Relaxed structures from a DFT study of these cases:
- Cl in place of one Ta atom 0.8 Å below the Si-terminated TaSi2(10-12) surface
- Cl in place of one Ta atom 3.3 Å below the Si-terminated TaSi2(10-12) surface
- Cl in place of one Ta atom 4.2 Å below the Si-terminated TaSi2(10-12) surface

They can include metastable forms, forms that only their symmetry keeps from distorting, and reference structures, such as a clean host or a free molecule. Many lattices were held, and may come from another functional. Learned potentials proposed many of the starting structures, and made any amorphous part.

A slab (1 Cl, 52 Si and 23 Ta atoms), relaxed in rev-vdW-DF2 with the first 24 atoms held:
76
Lattice="9.6002 0 0 0 10.607 0 0 0 23.9" pbc="T T F"
Si 1.147 6.573 5.538
Si 5.947 6.573 5.538
Si 3.547 10.157 5.5
Si 8.347 10.157 5.5
Si 2.4 2.47 5.988
Si 7.2 2.47 5.988
Si 3.654 5.536 6.361
Si 8.454 5.536 6.361
Ta 1.2 9.047 6.38
Ta 6 9.047 6.38
Ta 0 1.433 6.81
Ta 4.8 1.433 6.81
Ta 1.2 4.425 7.24
Ta 6 4.425 7.24
Si 3.654 7.937 7.259
Si 8.454 7.937 7.259
Si 2.4 0.395 7.632
Si 7.2 0.395 7.632
Si 3.547 3.315 8.12
Si 8.347 3.315 8.12
Si 1.147 6.899 8.082
Si 5.947 6.899 8.082
Si 0 9.819 8.569
Si 4.8 9.819 8.569
Si 1.258 2.268 8.928
Si 6.056 2.264 8.913
Ta 3.586 5.796 8.98
Ta 8.386 5.792 8.99
Ta 2.395 8.758 9.412
Ta 7.188 8.77 9.41
Ta 3.604 1.165 9.825
Ta 8.397 1.156 9.82
Si 1.244 4.68 9.815
Si 6.034 4.666 9.841
Si 0.004 7.77 10.243
Si 4.803 7.751 10.237
Si 1.147 0.046 10.697
Si 5.927 0.037 10.71
Si 3.555 3.67 10.67
Si 8.319 3.654 10.691
Si 2.378 6.592 11.166
Si 7.154 6.552 11.158
Ta 1.186 2.548 11.542
Ta 6.014 2.52 11.509
Si 3.643 9.621 11.546
Si 8.434 9.65 11.556
Ta 9.597 5.555 11.935
Ta 4.832 5.55 12.04
Si 3.653 1.425 12.425
Si 8.468 1.465 12.416
Ta 1.168 8.547 12.496
Ta 5.984 8.495 12.475
Si 2.375 4.481 12.758
Si 7.267 4.435 12.93
Si 1.127 0.477 13.202
Si 8.354 7.467 13.165
Si 5.918 0.392 13.276
Si 3.439 7.396 13.348
Si 4.786 3.337 13.62
Si 9.489 3.498 13.803
Ta 3.55 9.891 14.1
Ta 8.328 9.923 14.12
Si 1.22 6.263 14.202
Si 5.804 6.49 14.403
Ta 7.186 2.219 14.499
Ta 2.403 2.339 14.478
Ta 3.522 5.182 14.917
Si 5.939 9.061 15.152
Si 9.467 7.838 15.304
Si 1.207 9.789 15.27
Si 4.788 1.123 15.371
Si 0.018 1.399 15.364
Si 1.123 4.253 15.74
Si 3.964 7.668 15.728
Si 5.345 3.479 15.922
Cl 7.28 5.967 15.954

A slab (1 Cl, 52 Si and 23 Ta atoms), relaxed in rev-vdW-DF2 with the first 24 atoms held:
76
Lattice="9.6002 0 0 0 10.607 0 0 0 23.9" pbc="T T F"
Si 1.147 6.573 5.538
Si 5.947 6.573 5.538
Si 3.547 10.157 5.5
Si 8.347 10.157 5.5
Si 2.4 2.47 5.988
Si 7.2 2.47 5.988
Si 3.654 5.536 6.361
Si 8.454 5.536 6.361
Ta 1.2 9.047 6.38
Ta 6 9.047 6.38
Ta 0 1.433 6.81
Ta 4.8 1.433 6.81
Ta 1.2 4.425 7.24
Ta 6 4.425 7.24
Si 3.654 7.937 7.259
Si 8.454 7.937 7.259
Si 2.4 0.395 7.632
Si 7.2 0.395 7.632
Si 3.547 3.315 8.12
Si 8.347 3.315 8.12
Si 1.147 6.899 8.082
Si 5.947 6.899 8.082
Si 0 9.819 8.569
Si 4.8 9.819 8.569
Si 1.254 2.266 8.935
Si 6.056 2.264 8.919
Ta 3.589 5.794 8.979
Ta 8.397 5.792 8.992
Ta 2.396 8.763 9.412
Ta 7.191 8.779 9.407
Ta 3.599 1.16 9.821
Ta 8.398 1.153 9.82
Si 1.25 4.674 9.82
Si 6.055 4.668 9.829
Si 4.799 7.753 10.232
Si 0.006 7.763 10.263
Si 1.141 0.041 10.709
Si 5.932 0.052 10.702
Si 3.549 3.65 10.651
Si 8.326 3.656 10.687
Si 7.155 6.587 11.142
Si 2.375 6.609 11.162
Ta 6.014 2.547 11.521
Ta 1.198 2.556 11.563
Si 3.638 9.632 11.552
Si 8.429 9.625 11.56
Ta 0.001 5.553 11.933
Ta 4.792 5.546 11.955
Si 3.675 1.42 12.409
Si 8.477 1.449 12.413
Ta 5.98 8.519 12.457
Ta 1.132 8.522 12.558
Si 2.428 4.49 12.759
Si 7.257 4.471 12.949
Si 1.132 0.453 13.22
Si 5.946 0.412 13.263
Si 8.214 7.326 13.346
Si 3.479 7.415 13.342
Si 4.8 3.266 13.725
Si 9.529 3.507 13.768
Ta 3.584 9.917 14.108
Ta 8.36 9.903 14.097
Si 1.284 6.276 14.173
Si 6.008 6.345 14.165
Ta 2.413 2.289 14.48
Ta 7.215 2.271 14.481
Ta 3.676 5.243 14.891
Si 6.011 9.248 15.173
Si 1.237 9.669 15.275
Si 4.913 1.216 15.371
Si 0.053 1.297 15.354
Si 9.471 7.77 15.381
Si 5.98 4.21 15.642
Si 1.386 4.287 15.691
Si 4.255 7.689 15.655
Cl 0.184 4.567 17.367

A slab (1 Cl, 52 Si and 23 Ta atoms), relaxed in rev-vdW-DF2 with the first 24 atoms held:
76
Lattice="9.6002 0 0 0 10.607 0 0 0 23.9" pbc="T T F"
Si 1.147 6.573 5.538
Si 5.947 6.573 5.538
Si 3.547 10.157 5.5
Si 8.347 10.157 5.5
Si 2.4 2.47 5.988
Si 7.2 2.47 5.988
Si 3.654 5.536 6.361
Si 8.454 5.536 6.361
Ta 1.2 9.047 6.38
Ta 6 9.047 6.38
Ta 0 1.433 6.81
Ta 4.8 1.433 6.81
Ta 1.2 4.425 7.24
Ta 6 4.425 7.24
Si 3.654 7.937 7.259
Si 8.454 7.937 7.259
Si 2.4 0.395 7.632
Si 7.2 0.395 7.632
Si 3.547 3.315 8.12
Si 8.347 3.315 8.12
Si 1.147 6.899 8.082
Si 5.947 6.899 8.082
Si 0 9.819 8.569
Si 4.8 9.819 8.569
Si 1.251 2.264 8.933
Si 6.051 2.261 8.919
Ta 3.589 5.787 8.979
Ta 8.389 5.788 8.968
Ta 2.385 8.775 9.41
Ta 7.189 8.765 9.406
Ta 3.609 1.168 9.834
Ta 8.393 1.16 9.846
Si 1.241 4.675 9.82
Si 6.048 4.674 9.821
Si 4.794 7.746 10.213
Si 9.58 7.742 10.222
Si 5.941 0.046 10.72
Si 1.107 0.053 10.702
Si 8.329 3.639 10.711
Si 3.536 3.653 10.692
Si 2.371 6.568 11.142
Si 7.19 6.553 11.166
Ta 5.979 2.535 11.492
Ta 1.173 2.548 11.562
Si 3.666 9.633 11.553
Si 8.444 9.649 11.563
Ta 4.804 5.566 11.941
Ta 0.01 5.545 11.964
Si 3.654 1.434 12.423
Ta 1.182 8.512 12.403
Ta 5.972 8.521 12.392
Si 8.28 1.494 12.571
Si 2.395 4.498 12.793
Si 7.169 4.486 12.822
Si 1.157 0.385 13.218
Si 3.517 7.397 13.254
Si 8.332 7.392 13.308
Si 6.114 0.458 13.393
Si 9.563 3.268 13.803
Si 4.926 3.211 13.853
Ta 3.524 9.857 14.122
Ta 8.411 9.857 14.14
Si 5.996 6.445 14.209
Si 1.203 6.382 14.286
Ta 2.408 2.311 14.467
Ta 3.647 5.22 14.904
Ta 8.41 5.272 14.941
Si 5.988 8.958 14.994
Si 1.208 8.917 15.05
Si 4.753 1.202 15.282
Si 0.494 0.836 15.469
Si 1.184 4.334 15.732
Si 3.822 7.676 15.659
Si 8.816 7.656 15.724
Si 6.031 4.611 15.786
Cl 5.614 1.448 17.174

A slab (1 Cl, 52 Si and 23 Ta atoms), relaxed in rev-vdW-DF2 with the first 24 atoms held:
76
Lattice="9.6002 0 0 0 10.607 0 0 0 23.9" pbc="T T F"
Si 1.147 6.573 5.538
Si 5.947 6.573 5.538
Si 3.547 10.157 5.5
Si 8.347 10.157 5.5
Si 2.4 2.47 5.988
Si 7.2 2.47 5.988
Si 3.654 5.536 6.361
Si 8.454 5.536 6.361
Ta 1.2 9.047 6.38
Ta 6 9.047 6.38
Ta 0 1.433 6.81
Ta 4.8 1.433 6.81
Ta 1.2 4.425 7.24
Ta 6 4.425 7.24
Si 3.654 7.937 7.259
Si 8.454 7.937 7.259
Si 2.4 0.395 7.632
Si 7.2 0.395 7.632
Si 3.547 3.315 8.12
Si 8.347 3.315 8.12
Si 1.147 6.899 8.082
Si 5.947 6.899 8.082
Si 0 9.819 8.569
Si 4.8 9.819 8.569
Si 1.252 2.262 8.929
Si 6.05 2.259 8.921
Ta 3.588 5.789 8.979
Ta 8.391 5.789 8.97
Ta 2.386 8.773 9.405
Ta 7.193 8.765 9.405
Ta 3.603 1.163 9.821
Si 1.246 4.672 9.821
Si 6.047 4.672 9.819
Ta 8.395 1.16 9.859
Si 9.585 7.749 10.231
Si 4.794 7.751 10.213
Si 1.121 0.044 10.709
Si 5.938 0.045 10.727
Si 3.541 3.647 10.687
Si 8.328 3.642 10.71
Si 2.363 6.584 11.147
Si 7.19 6.551 11.167
Ta 1.169 2.546 11.549
Ta 5.98 2.536 11.497
Si 3.661 9.646 11.544
Si 8.442 9.64 11.567
Ta 4.799 5.567 11.939
Ta 0.014 5.542 11.958
Si 3.659 1.435 12.406
Ta 1.175 8.529 12.437
Ta 5.983 8.523 12.399
Si 8.283 1.482 12.568
Si 2.408 4.502 12.775
Si 7.156 4.49 12.826
Si 3.53 7.402 13.247
Si 1.102 0.413 13.252
Si 8.337 7.379 13.309
Si 6.076 0.44 13.377
Si 0 3.317 13.75
Si 4.939 3.194 13.854
Ta 3.565 9.863 14.101
Si 5.993 6.418 14.224
Ta 8.374 9.846 14.162
Si 1.206 6.334 14.275
Ta 2.446 2.322 14.461
Ta 3.648 5.208 14.889
Ta 8.411 5.255 14.945
Si 5.958 8.874 15.005
Si 1.24 8.865 15.119
Si 4.8 1.199 15.326
Si 0.961 0.598 15.645
Si 1.172 4.3 15.746
Si 8.776 7.645 15.727
Si 3.76 7.683 15.656
Si 6.03 4.534 15.77
Cl 8.364 0.754 16.251

A slab (1 Cl, 52 Si and 23 Ta atoms), relaxed in rev-vdW-DF2 with the first 24 atoms held:
76
Lattice="9.6002 0 0 0 10.607 0 0 0 23.9" pbc="T T F"
Si 1.147 6.573 5.538
Si 5.947 6.573 5.538
Si 3.547 10.157 5.5
Si 8.347 10.157 5.5
Si 2.4 2.47 5.988
Si 7.2 2.47 5.988
Si 3.654 5.536 6.361
Si 8.454 5.536 6.361
Ta 1.2 9.047 6.38
Ta 6 9.047 6.38
Ta 0 1.433 6.81
Ta 4.8 1.433 6.81
Ta 1.2 4.425 7.24
Ta 6 4.425 7.24
Si 3.654 7.937 7.259
Si 8.454 7.937 7.259
Si 2.4 0.395 7.632
Si 7.2 0.395 7.632
Si 3.547 3.315 8.12
Si 8.347 3.315 8.12
Si 1.147 6.899 8.082
Si 5.947 6.899 8.082
Si 0 9.819 8.569
Si 4.8 9.819 8.569
Si 1.248 2.273 8.942
Si 6.054 2.26 8.938
Ta 8.408 5.774 8.95
Ta 3.583 5.785 8.969
Ta 2.398 8.774 9.426
Ta 7.207 8.765 9.387
Ta 3.596 1.151 9.846
Ta 8.397 1.175 9.832
Si 1.23 4.684 9.834
Si 6.045 4.676 9.825
Si 9.585 7.771 10.209
Si 4.853 7.733 10.293
Si 5.943 0.024 10.657
Si 1.125 0.057 10.735
Si 3.538 3.663 10.688
Si 8.335 3.68 10.711
Si 7.162 6.65 11.031
Si 2.389 6.6 11.14
Ta 6.01 2.526 11.571
Ta 1.201 2.554 11.568
Si 3.675 9.622 11.604
Si 8.38 9.632 11.596
Ta 4.803 5.615 11.97
Ta 9.558 5.612 11.993
Si 3.653 1.443 12.442
Si 8.466 1.425 12.43
Ta 1.169 8.542 12.396
Si 2.353 4.545 12.799
Si 7.146 4.531 12.834
Si 5.944 0.272 13.071
Cl 5.899 7.624 13.151
Si 1.158 0.368 13.363
Si 3.282 7.357 13.404
Si 8.457 7.467 13.351
Si 4.787 3.392 13.714
Si 9.551 3.297 13.805
Ta 3.559 9.935 14.196
Ta 8.39 9.948 14.23
Si 1.143 6.483 14.411
Ta 2.379 2.328 14.492
Ta 7.143 2.256 14.486
Ta 3.558 5.262 14.976
Ta 8.364 5.256 14.968
Si 1.156 8.946 15.053
Si 5.994 6.588 15.324
Si 6.023 10.299 15.328
Si 0.081 1.327 15.381
Si 4.705 1.659 15.526
Si 5.942 4.209 15.725
Si 1.138 4.371 15.727
Si 8.178 7.719 15.74
Si 3.862 7.728 15.757

A slab (1 Cl, 52 Si and 23 Ta atoms), relaxed in rev-vdW-DF2 with the first 24 atoms held:
76
Lattice="9.6002 0 0 0 10.607 0 0 0 23.9" pbc="T T F"
Si 1.147 6.573 5.538
Si 5.947 6.573 5.538
Si 3.547 10.157 5.5
Si 8.347 10.157 5.5
Si 2.4 2.47 5.988
Si 7.2 2.47 5.988
Si 3.654 5.536 6.361
Si 8.454 5.536 6.361
Ta 1.2 9.047 6.38
Ta 6 9.047 6.38
Ta 0 1.433 6.81
Ta 4.8 1.433 6.81
Ta 1.2 4.425 7.24
Ta 6 4.425 7.24
Si 3.654 7.937 7.259
Si 8.454 7.937 7.259
Si 2.4 0.395 7.632
Si 7.2 0.395 7.632
Si 3.547 3.315 8.12
Si 8.347 3.315 8.12
Si 1.147 6.899 8.082
Si 5.947 6.899 8.082
Si 0 9.819 8.569
Si 4.8 9.819 8.569
Si 1.252 2.263 8.931
Si 6.049 2.254 8.926
Ta 3.59 5.79 8.966
Ta 8.382 5.79 8.99
Ta 2.406 8.763 9.44
Ta 7.194 8.78 9.378
Ta 8.403 1.168 9.829
Si 1.234 4.677 9.808
Si 6.056 4.678 9.823
Ta 3.599 1.152 9.851
Si 9.569 7.766 10.219
Si 4.876 7.726 10.327
Si 1.126 0.049 10.723
Si 5.932 0.012 10.708
Si 3.526 3.646 10.661
Si 8.341 3.655 10.665
Si 2.374 6.583 11.133
Si 7.08 6.725 11.149
Ta 6.01 2.513 11.541
Ta 1.184 2.546 11.554
Si 3.695 9.614 11.595
Si 8.411 9.634 11.568
Ta 9.568 5.581 11.937
Ta 4.78 5.524 11.954
Si 3.61 1.425 12.446
Si 8.444 1.432 12.447
Ta 1.171 8.517 12.406
Si 2.331 4.533 12.766
Si 7.205 4.486 12.763
Si 6.001 0.375 13.206
Si 3.529 7.429 13.216
Si 8.285 7.446 13.237
Si 1.137 0.392 13.274
Si 4.742 3.347 13.573
Si 9.558 3.265 13.83
Si 6.014 6.253 14.137
Ta 8.33 9.882 14.141
Si 1.203 6.457 14.203
Ta 3.557 9.842 14.16
Ta 2.372 2.335 14.507
Ta 7.12 2.325 14.534
Ta 3.552 5.259 14.907
Ta 8.442 5.321 14.883
Cl 6.004 8.711 15.049
Si 1.182 9.22 15.12
Si 5.033 0.869 15.449
Si 0.054 1.223 15.36
Si 1.151 4.405 15.701
Si 3.211 7.655 15.66
Si 9.055 7.685 15.663
Si 4.642 3.071 15.948
Si 6.253 4.727 16.027

A slab (1 Cl, 52 Si and 23 Ta atoms), relaxed in rev-vdW-DF2 with the first 24 atoms held:
76
Lattice="9.6002 0 0 0 10.607 0 0 0 23.9" pbc="T T F"
Si 1.147 6.573 5.538
Si 5.947 6.573 5.538
Si 3.547 10.157 5.5
Si 8.347 10.157 5.5
Si 2.4 2.47 5.988
Si 7.2 2.47 5.988
Si 3.654 5.536 6.361
Si 8.454 5.536 6.361
Ta 1.2 9.047 6.38
Ta 6 9.047 6.38
Ta 0 1.433 6.81
Ta 4.8 1.433 6.81
Ta 1.2 4.425 7.24
Ta 6 4.425 7.24
Si 3.654 7.937 7.259
Si 8.454 7.937 7.259
Si 2.4 0.395 7.632
Si 7.2 0.395 7.632
Si 3.547 3.315 8.12
Si 8.347 3.315 8.12
Si 1.147 6.899 8.082
Si 5.947 6.899 8.082
Si 0 9.819 8.569
Si 4.8 9.819 8.569
Si 6.044 2.249 8.947
Si 1.252 2.266 8.925
Ta 3.594 5.787 8.963
Ta 8.378 5.79 8.977
Ta 2.399 8.768 9.422
Ta 7.192 8.776 9.388
Ta 3.6 1.154 9.823
Ta 8.414 1.175 9.816
Si 1.229 4.671 9.819
Si 6.067 4.666 9.827
Si 9.564 7.758 10.221
Si 4.879 7.723 10.367
Si 1.122 0.059 10.712
Si 3.531 3.646 10.663
Si 8.346 3.662 10.675
Si 5.95 0.012 10.758
Si 2.366 6.567 11.118
Si 7.092 6.72 11.159
Ta 1.189 2.555 11.529
Ta 6.011 2.504 11.567
Si 3.676 9.638 11.56
Si 8.415 9.652 11.564
Ta 4.779 5.5 11.938
Ta 9.549 5.583 11.986
Si 3.655 1.448 12.408
Si 8.444 1.424 12.426
Ta 1.185 8.531 12.388
Si 2.358 4.506 12.789
Si 7.188 4.489 12.77
Si 3.482 7.461 13.164
Si 1.135 0.374 13.273
Si 8.25 7.47 13.31
Si 5.979 0.197 13.354
Si 0.015 3.248 13.825
Si 4.79 3.281 13.752
Ta 8.405 9.902 14.148
Ta 3.484 9.96 14.103
Si 1.266 6.442 14.177
Si 6.078 6.421 14.181
Ta 2.407 2.293 14.51
Ta 7.168 2.317 14.479
Ta 3.673 5.371 14.842
Ta 8.456 5.251 14.89
Si 1.199 8.974 15.084
Si 0.087 1.189 15.338
Si 4.82 1.319 15.309
Si 4.4 7.899 15.333
Si 6.047 4.373 15.607
Si 8.955 7.638 15.745
Si 1.241 4.433 15.768
Cl 7.311 9.169 16.338
Si 3.361 3.543 16.636

A slab (1 Cl, 52 Si and 23 Ta atoms), relaxed in rev-vdW-DF2 with the first 24 atoms held:
76
Lattice="9.6002 0 0 0 10.607 0 0 0 23.9" pbc="T T F"
Si 1.147 6.573 5.538
Si 5.947 6.573 5.538
Si 3.547 10.157 5.5
Si 8.347 10.157 5.5
Si 2.4 2.47 5.988
Si 7.2 2.47 5.988
Si 3.654 5.536 6.361
Si 8.454 5.536 6.361
Ta 1.2 9.047 6.38
Ta 6 9.047 6.38
Ta 0 1.433 6.81
Ta 4.8 1.433 6.81
Ta 1.2 4.425 7.24
Ta 6 4.425 7.24
Si 3.654 7.937 7.259
Si 8.454 7.937 7.259
Si 2.4 0.395 7.632
Si 7.2 0.395 7.632
Si 3.547 3.315 8.12
Si 8.347 3.315 8.12
Si 1.147 6.899 8.082
Si 5.947 6.899 8.082
Si 0 9.819 8.569
Si 4.8 9.819 8.569
Si 1.247 2.284 8.932
Ta 3.594 5.799 8.974
Ta 8.381 5.782 8.987
Si 6.011 2.207 9.071
Ta 2.401 8.78 9.422
Ta 7.196 8.771 9.392
Ta 8.449 1.149 9.789
Ta 3.562 1.154 9.797
Si 1.247 4.677 9.834
Si 6.046 4.628 9.874
Si 4.808 7.76 10.228
Si 9.585 7.767 10.212
Si 5.956 0.102 10.592
Si 1.145 0.058 10.728
Si 8.28 3.632 10.702
Si 3.584 3.66 10.693
Si 2.368 6.596 11.145
Si 7.16 6.608 11.149
Ta 1.209 2.579 11.545
Si 3.703 9.666 11.567
Si 8.41 9.656 11.557
Ta 4.779 5.629 11.982
Ta 9.582 5.584 11.97
Cl 5.917 1.872 12.24
Si 3.499 1.381 12.407
Si 8.631 1.394 12.431
Ta 1.165 8.526 12.412
Ta 5.972 8.566 12.456
Si 7.122 4.523 12.773
Si 2.381 4.569 12.785
Si 3.511 7.445 13.319
Si 8.318 7.435 13.284
Si 1.182 0.357 13.392
Si 9.57 3.36 13.763
Si 4.794 3.538 13.803
Si 5.988 0.027 14.108
Ta 8.402 9.893 14.149
Ta 3.553 9.89 14.156
Si 5.976 6.408 14.266
Si 1.164 6.454 14.295
Ta 7.132 2.364 14.372
Ta 2.391 2.389 14.459
Ta 8.377 5.292 14.933
Ta 3.54 5.334 14.992
Si 1.186 8.898 15.066
Si 0.037 1.362 15.327
Si 6.079 8.624 15.3
Si 4.711 1.569 15.369
Si 1.13 4.377 15.724
Si 8.626 7.706 15.706
Si 5.971 4.418 15.78
Si 3.805 7.721 15.758

A slab (1 Cl, 52 Si and 23 Ta atoms), relaxed in rev-vdW-DF2 with the first 24 atoms held:
76
Lattice="9.6002 0 0 0 10.607 0 0 0 23.9" pbc="T T F"
Si 1.147 6.573 5.538
Si 5.947 6.573 5.538
Si 3.547 10.157 5.5
Si 8.347 10.157 5.5
Si 2.4 2.47 5.988
Si 7.2 2.47 5.988
Si 3.654 5.536 6.361
Si 8.454 5.536 6.361
Ta 1.2 9.047 6.38
Ta 6 9.047 6.38
Ta 0 1.433 6.81
Ta 4.8 1.433 6.81
Ta 1.2 4.425 7.24
Ta 6 4.425 7.24
Si 3.654 7.937 7.259
Si 8.454 7.937 7.259
Si 2.4 0.395 7.632
Si 7.2 0.395 7.632
Si 3.547 3.315 8.12
Si 8.347 3.315 8.12
Si 1.147 6.899 8.082
Si 5.947 6.899 8.082
Si 0 9.819 8.569
Si 4.8 9.819 8.569
Si 1.242 2.261 8.938
Ta 3.586 5.791 8.961
Ta 8.393 5.777 8.976
Si 6.001 2.221 9.085
Ta 2.386 8.764 9.407
Ta 7.181 8.781 9.409
Ta 3.575 1.148 9.839
Ta 8.419 1.144 9.822
Si 6.066 4.629 9.834
Si 1.238 4.653 9.82
Si 4.802 7.749 10.202
Si 9.587 7.757 10.203
Si 3.474 3.674 10.607
Si 1.138 0.05 10.735
Si 5.973 0.198 10.723
Si 8.283 3.636 10.683
Si 2.385 6.565 11.139
Si 7.185 6.597 11.113
Si 3.654 9.612 11.537
Ta 1.191 2.55 11.57
Si 8.441 9.642 11.551
Ta 0.037 5.563 11.952
Ta 4.805 5.556 11.966
Si 3.515 1.346 12.444
Si 8.442 1.419 12.437
Ta 1.175 8.496 12.403
Ta 5.979 8.519 12.4
Cl 5.542 3.059 12.594
Si 2.441 4.466 12.834
Si 7.296 4.667 12.77
Si 3.522 7.397 13.259
Si 8.328 7.401 13.265
Si 1.132 0.328 13.374
Si 6.006 0.3 13.374
Si 9.565 3.286 13.793
Ta 3.559 9.841 14.112
Ta 8.371 9.839 14.145
Si 5.937 6.375 14.233
Si 1.204 6.424 14.279
Ta 2.33 2.309 14.534
Ta 7.151 2.297 14.525
Ta 3.573 5.275 14.988
Ta 8.405 5.264 14.954
Si 6.027 8.807 15.043
Si 1.208 8.869 15.049
Si 4.684 3.017 15.222
Si 9.579 1.311 15.348
Si 5.122 0.771 15.628
Si 1.135 4.384 15.717
Si 3.87 7.705 15.68
Si 8.701 7.694 15.673
Si 6.126 4.64 15.965
